Relaxed structures from a DFT study of atomic Rh adsorbed on Si-terminated MnP-type RhSi(011) (axes b < a < c)

They can include metastable forms and reference structures, such as a clean host or a free molecule. Learned potentials proposed many of the starting structures, and made any amorphous part.

A slab (Rh49Si48), relaxed in rev-vdW-DF2 with the first 48 atoms held:
97
Lattice="13.2151 0 0 -5.5688 11.9845 0 0 0 22.5" pbc="T T F"
Si 12.645 1.027 6
Si 5.431 1.414 6
Si 7.949 4.023 6
Si 0.735 4.41 6
Si 3.253 7.019 6
Si 9.255 7.406 6
Si -1.443 10.016 6
Si 4.559 10.403 6
Rh 10.353 0.718 6.726
Rh 1.421 2.201 6.726
Rh 5.657 3.714 6.726
Rh 9.94 5.197 6.726
Rh 0.961 6.71 6.726
Rh 5.244 8.194 6.726
Rh -3.735 9.707 6.726
Rh 0.548 11.19 6.726
Rh 3.475 0.243 6.992
Rh 7.711 1.756 6.992
Rh -1.221 3.239 6.992
Rh 3.015 4.752 6.992
Rh 7.298 6.235 6.992
Rh -1.681 7.748 6.992
Rh 2.602 9.231 6.992
Rh 6.838 10.744 6.992
Si 3.701 2.543 7.718
Si 9.702 2.93 7.718
Si -0.995 5.539 7.718
Si 5.006 5.926 7.718
Si 7.524 8.535 7.718
Si 0.31 8.922 7.718
Si 2.828 11.531 7.718
Si -4.386 11.918 7.718
Si 0.161 2.173 8.795
Si 6.162 2.559 8.795
Si 8.68 5.169 8.795
Si 1.466 5.556 8.795
Si 3.984 8.165 8.795
Si -3.23 8.552 8.795
Si -0.712 11.161 8.795
Si 5.289 11.548 8.795
Rh 6.848 0.35 9.521
Rh 11.084 1.863 9.521
Rh 2.152 3.346 9.521
Rh 6.388 4.859 9.521
Rh -2.544 6.343 9.521
Rh 1.692 7.856 9.521
Rh 5.975 9.339 9.521
Rh -3.004 10.852 9.521
Rh 4.223 1.397 9.742
Rh 8.442 2.919 9.737
Rh -0.473 4.391 9.73
Rh 3.744 5.916 9.737
Rh -0.956 8.901 9.73
Rh 3.35 10.386 9.735
Rh 7.569 11.908 9.73
Rh 8.055 7.41 9.754
Si 9.122 0.708 10.486
Si 1.927 1.087 10.493
Si 4.422 3.708 10.492
Si 10.453 4.072 10.477
Si -0.257 6.691 10.494
Si 5.748 7.082 10.477
Si 8.242 9.719 10.514
Si 1.051 10.073 10.493
Si 9.432 6.416 11.632
Si -2.373 9.778 11.569
Si 5.629 0.479 11.652
Si 11.701 0.793 11.652
Si 0.933 3.484 11.669
Si 7.01 3.791 11.66
Si 2.311 6.798 11.677
Si 4.75 9.459 11.669
Rh 3.329 0.165 12.248
Rh 7.717 1.586 12.273
Rh -1.372 3.171 12.257
Rh 3.019 4.584 12.286
Rh 7.128 6.153 12.254
Rh -1.706 7.556 12.283
Rh 2.439 9.165 12.267
Rh 6.86 10.575 12.292
Rh 0.702 1.18 12.497
Rh 5.022 2.648 12.51
Rh 9.24 4.162 12.501
Rh 0.324 5.655 12.531
Rh 4.545 7.172 12.502
Rh 8.857 8.55 12.478
Rh 4.146 11.63 12.505
Rh -0.131 10.193 12.575
Si 9.95 1.95 13.055
Si 2.714 2.331 13.053
Si 5.245 4.952 13.054
Si -1.979 5.326 13.059
Si 0.534 7.969 13.087
Si 6.553 8.34 13.056
Si 1.849 11.351 13.076
Si -4.287 11.045 13.32
Rh -2.518 9.838 13.911

A slab (Rh49Si48), relaxed in rev-vdW-DF2 with the first 48 atoms held:
97
Lattice="13.2151 0 0 -5.5688 11.9845 0 0 0 22.5" pbc="T T F"
Si 12.645 1.027 6
Si 5.431 1.414 6
Si 7.949 4.023 6
Si 0.735 4.41 6
Si 3.253 7.019 6
Si 9.255 7.406 6
Si -1.443 10.016 6
Si 4.559 10.403 6
Rh 10.353 0.718 6.726
Rh 1.421 2.201 6.726
Rh 5.657 3.714 6.726
Rh 9.94 5.197 6.726
Rh 0.961 6.71 6.726
Rh 5.244 8.194 6.726
Rh -3.735 9.707 6.726
Rh 0.548 11.19 6.726
Rh 3.475 0.243 6.992
Rh 7.711 1.756 6.992
Rh -1.221 3.239 6.992
Rh 3.015 4.752 6.992
Rh 7.298 6.235 6.992
Rh -1.681 7.748 6.992
Rh 2.602 9.231 6.992
Rh 6.838 10.744 6.992
Si 3.701 2.543 7.718
Si 9.702 2.93 7.718
Si -0.995 5.539 7.718
Si 5.006 5.926 7.718
Si 7.524 8.535 7.718
Si 0.31 8.922 7.718
Si 2.828 11.531 7.718
Si -4.386 11.918 7.718
Si 0.161 2.173 8.795
Si 6.162 2.559 8.795
Si 8.68 5.169 8.795
Si 1.466 5.556 8.795
Si 3.984 8.165 8.795
Si -3.23 8.552 8.795
Si -0.712 11.161 8.795
Si 5.289 11.548 8.795
Rh 6.848 0.35 9.521
Rh 11.084 1.863 9.521
Rh 2.152 3.346 9.521
Rh 6.388 4.859 9.521
Rh -2.544 6.343 9.521
Rh 1.692 7.856 9.521
Rh 5.975 9.339 9.521
Rh -3.004 10.852 9.521
Rh 4.224 1.393 9.737
Rh 8.45 2.927 9.744
Rh -0.469 4.389 9.734
Rh 3.744 5.919 9.73
Rh 8.048 7.387 9.736
Rh -0.953 8.922 9.707
Rh 3.344 10.379 9.745
Rh 7.568 11.912 9.733
Si -0.248 6.716 10.426
Si 9.125 0.709 10.484
Si 1.933 1.078 10.484
Si 4.433 3.704 10.478
Si 10.456 4.078 10.519
Si 5.751 7.076 10.48
Si 8.245 9.699 10.475
Si 1.059 10.054 10.501
Si -2.385 9.795 11.629
Si 5.62 0.457 11.668
Si 11.702 0.804 11.669
Si 0.914 3.432 11.651
Si 7.031 3.794 11.673
Si 9.454 6.431 11.671
Si 2.273 6.79 11.681
Si 4.72 9.449 11.673
Rh -1.706 7.582 12.113
Rh 3.017 4.571 12.242
Rh 3.32 0.166 12.271
Rh 7.715 1.581 12.272
Rh -1.393 3.163 12.296
Rh 7.141 6.163 12.263
Rh 2.419 9.13 12.309
Rh 6.831 10.568 12.256
Rh 0.285 5.584 12.39
Rh 0.721 1.161 12.508
Rh 5.022 2.639 12.497
Rh 4.529 7.154 12.494
Rh 8.837 8.63 12.486
Rh -0.165 10.136 12.505
Rh 4.136 11.626 12.504
Rh 9.257 4.195 12.554
Si 2.72 2.345 13.045
Si 5.244 4.945 13.034
Si 6.53 8.336 13.034
Si -4.152 10.928 13.038
Si 9.939 1.949 13.06
Si 1.831 11.318 13.059
Si -1.936 5.352 13.226
Si 0.5 7.879 13.184
Rh -1.028 6.926 14.636
